Relaxed surfaces of Pt10As3Te17 (P-1)

Miller indices refer to the conventional cell with roughly a = 8.0 Å, b = 17.5 Å, c = 10.7 Å, alpha = 90.0°, beta = 90.0°, gamma = 96.6°. A slab's termination, or an adsorbate's site, needn't be the most stable one. Unless it was free, the lattice is the bulk crystal's, which may come from another functional.

A (001) slab (6 As, 20 Pt and 34 Te atoms), relaxed in RPBE with the first 20 atoms held:
60
Lattice="8.0404 0 0 2.0117 17.3927 0 0 0 22.4504" pbc="T T F"
As 4.017 9.26 9.709
As 8.04 9.262 9.712
As 4.019 16.222 9.746
Te 4.025 2.324 9.885
Te 8.035 2.323 9.884
Te 2.011 5.854 9.897
Te 6.03 5.859 9.915
Te 8.041 16.25 9.914
Te 2.024 12.719 9.963
Te 6.019 12.719 9.963
Te 2.021 8.185 12.438
Te 6.039 8.18 12.434
Te 2.05 15.109 12.44
Te 6.011 15.108 12.442
Te 2.018 1.183 12.495
Te 6.039 1.204 12.504
Te 4.022 4.669 12.482
Te 8.057 4.671 12.484
Te 4.029 11.586 12.505
Te 8.047 11.603 12.5
Te 2.01 1.145 7.142
Te 4.026 4.653 7.086
Te 8.035 4.654 7.087
Te 4.021 11.527 7.156
Te 8.039 11.553 7.174
Te 2.025 15.064 7.177
Te 6.017 15.065 7.178
As 6.03 1.171 7.421
As 2.011 8.133 7.433
As 6.03 8.133 7.431
Pt 2.01 3.511 8.518
Pt 6.03 3.472 8.523
Pt 4.023 7.041 8.531
Pt 8.039 7.042 8.532
Pt 2.009 10.346 8.588
Pt 6.03 10.344 8.59
Pt 4.021 13.929 8.593
Pt 8.041 13.888 8.584
Pt 2.018 17.388 8.555
Pt 6.023 17.389 8.556
Pt 8.05 13.945 13.845
Pt 0.009 0.034 13.887
Pt 4.027 0.034 13.887
Pt 2.019 3.505 13.892
Pt 6.039 3.517 13.896
Pt 4.028 7.005 13.851
Pt 8.052 7.006 13.851
Pt 2.016 10.464 13.91
Pt 6.04 10.467 13.913
Pt 4.029 13.929 13.873
Te 4.028 2.358 15.32
Te 8.049 2.359 15.321
Te 2.019 5.848 15.278
Te 6.039 5.858 15.28
Te 4.031 9.288 15.315
Te 8.045 9.289 15.314
Te 2.007 12.804 15.299
Te 6.051 12.81 15.303
Te 8.05 16.246 15.282
Te 4.029 16.251 15.295

A (001) slab (6 As, 20 Pt and 34 Te atoms), relaxed in RPBE with the first 30 atoms held:
60
Lattice="8.0404 0 0 2.0117 17.3927 0 0 0 22.4504" pbc="T T F"
Te 4.026 4.653 5.836
Te 8.035 4.654 5.837
Te 2.01 1.145 5.892
Te 4.021 11.527 5.906
Te 8.039 11.553 5.924
Te 2.025 15.064 5.927
Te 6.017 15.065 5.928
As 6.03 1.171 6.171
As 2.011 8.133 6.183
As 6.03 8.133 6.181
Pt 2.01 3.511 7.268
Pt 6.03 3.472 7.273
Pt 4.023 7.041 7.281
Pt 8.039 7.042 7.282
Pt 2.009 10.346 7.338
Pt 6.03 10.344 7.34
Pt 4.021 13.929 7.343
Pt 8.041 13.888 7.334
Pt 2.018 17.388 7.305
Pt 6.023 17.389 7.306
As 4.017 9.26 8.459
As 8.04 9.262 8.462
As 4.019 16.222 8.496
Te 4.025 2.324 8.635
Te 8.035 2.323 8.634
Te 2.011 5.854 8.647
Te 6.03 5.859 8.665
Te 2.024 12.719 8.713
Te 6.019 12.719 8.713
Te 8.041 16.25 8.664
Te 2.009 8.18 11.504
Te 6.029 8.173 11.497
Te 8.039 11.637 11.54
Te 2.009 1.177 11.595
Te 6.029 1.196 11.614
Te 4.022 4.674 11.558
Te 8.036 4.672 11.558
Te 4.02 11.638 11.557
Te 2.033 15.128 11.556
Te 6.007 15.128 11.556
Pt 4.019 7.012 12.914
Pt 8.04 7.011 12.913
Pt 2.009 10.48 12.943
Pt 6.031 10.481 12.942
Pt 8.04 13.955 12.933
Pt 4.017 0.041 12.997
Pt 8.041 0.041 12.997
Pt 2.009 3.518 12.963
Pt 6.029 3.525 12.978
Pt 4.02 13.948 12.964
Te 2.009 5.862 14.343
Te 8.037 9.31 14.35
Te 4.015 2.378 14.408
Te 8.043 2.378 14.407
Te 6.029 5.873 14.351
Te 4.023 9.311 14.352
Te 1.998 12.797 14.368
Te 6.042 12.8 14.37
Te 8.041 16.249 14.392
Te 4.02 16.258 14.408

A (001) slab (6 As, 20 Pt and 34 Te atoms), relaxed in RPBE with the first 30 atoms held:
60
Lattice="8.0404 0 0 2.0117 17.3927 0 0 0 22.4504" pbc="T T F"
Te 4.028 2.358 5.88
Te 8.049 2.359 5.88
Te 2.019 5.848 5.922
Te 6.039 5.858 5.92
Te 4.031 9.288 5.885
Te 8.045 9.289 5.887
Te 2.007 12.804 5.902
Te 6.051 12.81 5.898
Te 8.05 16.246 5.918
Te 4.029 16.251 5.906
Pt 0.009 0.034 7.314
Pt 4.027 0.034 7.314
Pt 2.019 3.505 7.308
Pt 6.039 3.517 7.305
Pt 4.028 7.005 7.349
Pt 8.052 7.006 7.349
Pt 2.016 10.464 7.29
Pt 6.04 10.467 7.287
Pt 4.029 13.929 7.327
Pt 8.05 13.945 7.356
Te 2.018 1.183 8.706
Te 6.039 1.204 8.697
Te 4.022 4.669 8.718
Te 8.057 4.671 8.716
Te 4.029 11.586 8.695
Te 8.047 11.603 8.7
Te 2.021 8.185 8.763
Te 6.039 8.18 8.766
Te 2.05 15.109 8.761
Te 6.011 15.108 8.758
Te 6.038 5.846 11.529
Te 2.019 5.802 11.578
Te 2.031 12.746 11.615
Te 6.027 12.747 11.614
Te 4.023 2.289 11.66
Te 8.053 2.289 11.661
Te 8.05 16.251 11.695
As 4.027 9.271 11.838
As 8.051 9.27 11.833
As 4.029 16.196 11.921
Pt 4.029 7.02 12.929
Pt 8.047 7.02 12.929
Pt 2.017 10.348 12.944
Pt 6.041 10.346 12.939
Pt 2.018 3.496 13.005
Pt 6.038 3.468 12.972
Pt 4.029 13.912 13.018
Pt 8.048 13.887 13.006
Pt 2.027 17.382 13.042
Pt 6.031 17.382 13.041
As 2.019 8.097 14.049
As 6.037 8.099 14.05
As 6.037 1.202 14.144
Te 2.018 1.163 14.433
Te 4.042 4.657 14.404
Te 8.034 4.658 14.403
Te 4.031 11.488 14.408
Te 8.047 11.534 14.381
Te 2.026 15.053 14.428
Te 6.031 15.054 14.428

A (001) slab with H added as an adsorbate (6 As, 1 H, 20 Pt and 34 Te atoms), relaxed in RPBE with the first 30 atoms held:
61
Lattice="8.0404 0 0 2.0117 17.3927 0 0 0 22.4504" pbc="T T F"
Te 4.028 2.358 5.88
Te 8.049 2.359 5.88
Te 2.019 5.848 5.922
Te 6.039 5.858 5.92
Te 4.031 9.288 5.885
Te 8.045 9.289 5.887
Te 2.007 12.804 5.902
Te 6.051 12.81 5.898
Te 8.05 16.246 5.918
Te 4.029 16.251 5.906
Pt 0.009 0.034 7.314
Pt 4.027 0.034 7.314
Pt 2.019 3.505 7.308
Pt 6.039 3.517 7.305
Pt 4.028 7.005 7.349
Pt 8.052 7.006 7.349
Pt 2.016 10.464 7.29
Pt 6.04 10.467 7.287
Pt 4.029 13.929 7.327
Pt 8.05 13.945 7.356
Te 2.018 1.183 8.706
Te 6.039 1.204 8.697
Te 4.022 4.669 8.718
Te 8.057 4.671 8.716
Te 4.029 11.586 8.695
Te 8.047 11.603 8.7
Te 2.021 8.185 8.763
Te 6.039 8.18 8.766
Te 2.05 15.109 8.761
Te 6.011 15.108 8.758
Te 3.997 2.328 11.631
Te 8.067 2.328 11.631
Te 2.011 5.844 11.605
Te 6.032 5.862 11.566
Te 2.029 12.784 11.631
Te 6.013 12.786 11.631
Te 8.043 16.262 11.656
As 4.02 9.302 11.866
As 8.042 9.302 11.867
As 4.022 16.251 11.942
Pt 2.012 3.526 13.013
Pt 6.031 3.51 12.978
Pt 4.025 7.056 12.957
Pt 8.038 7.058 12.958
Pt 2.011 10.385 12.97
Pt 6.031 10.387 12.968
Pt 8.042 13.923 13.013
Pt 4.022 13.955 13.041
Pt 0.026 0.022 13.062
Pt 3.996 0.022 13.061
As 6.032 1.231 14.096
As 2.013 8.145 14.09
As 6.03 8.147 14.09
Te 4.042 4.683 14.413
Te 8.021 4.684 14.412
Te 4.021 11.531 14.427
Te 8.04 11.577 14.4
Te 2.012 15.091 14.447
Te 6.031 15.092 14.447
Te 2.012 1.198 14.453
H 6.031 1.396 15.64

A (001) slab with H added as an adsorbate (6 As, 1 H, 20 Pt and 34 Te atoms), relaxed in RPBE with the first 30 atoms held:
61
Lattice="8.0404 0 0 2.0117 17.3927 0 0 0 22.4504" pbc="T T F"
Te 4.028 2.358 5.88
Te 8.049 2.359 5.88
Te 2.019 5.848 5.922
Te 6.039 5.858 5.92
Te 4.031 9.288 5.885
Te 8.045 9.289 5.887
Te 2.007 12.804 5.902
Te 6.051 12.81 5.898
Te 8.05 16.246 5.918
Te 4.029 16.251 5.906
Pt 0.009 0.034 7.314
Pt 4.027 0.034 7.314
Pt 2.019 3.505 7.308
Pt 6.039 3.517 7.305
Pt 4.028 7.005 7.349
Pt 8.052 7.006 7.349
Pt 2.016 10.464 7.29
Pt 6.04 10.467 7.287
Pt 4.029 13.929 7.327
Pt 8.05 13.945 7.356
Te 2.018 1.183 8.706
Te 6.039 1.204 8.697
Te 4.022 4.669 8.718
Te 8.057 4.671 8.716
Te 4.029 11.586 8.695
Te 8.047 11.603 8.7
Te 2.021 8.185 8.763
Te 6.039 8.18 8.766
Te 2.05 15.109 8.761
Te 6.011 15.108 8.758
Te 6.014 5.822 11.522
Te 1.981 5.8 11.574
Te 2.018 12.781 11.609
Te 6.018 12.787 11.605
Te 3.966 2.306 11.667
Te 7.995 2.266 11.74
As 4.007 9.289 11.794
As 8.029 9.278 11.805
Te 8.043 16.292 11.763
As 4.051 16.214 11.957
Pt 3.999 7.044 12.894
Pt 8.015 7.035 12.912
Pt 1.996 10.365 12.909
Pt 6.017 10.364 12.906
Pt 1.971 3.512 13.031
Pt 5.971 3.488 13.012
Pt 4.028 13.921 13.028
Pt 8.037 13.902 13.022
Pt 4.006 0.026 13.1
Pt 2.103 17.335 13.127
As 1.992 8.125 14.023
As 6.005 8.124 14.018
H 7.012 0.678 14.414
Te 3.987 4.718 14.411
Te 7.984 4.691 14.413
Te 4.011 11.482 14.384
Te 8.025 11.527 14.358
Te 2.027 1.199 14.51
As 5.596 1.492 14.531
Te 2.029 15.002 14.478
Te 6.025 15.06 14.46
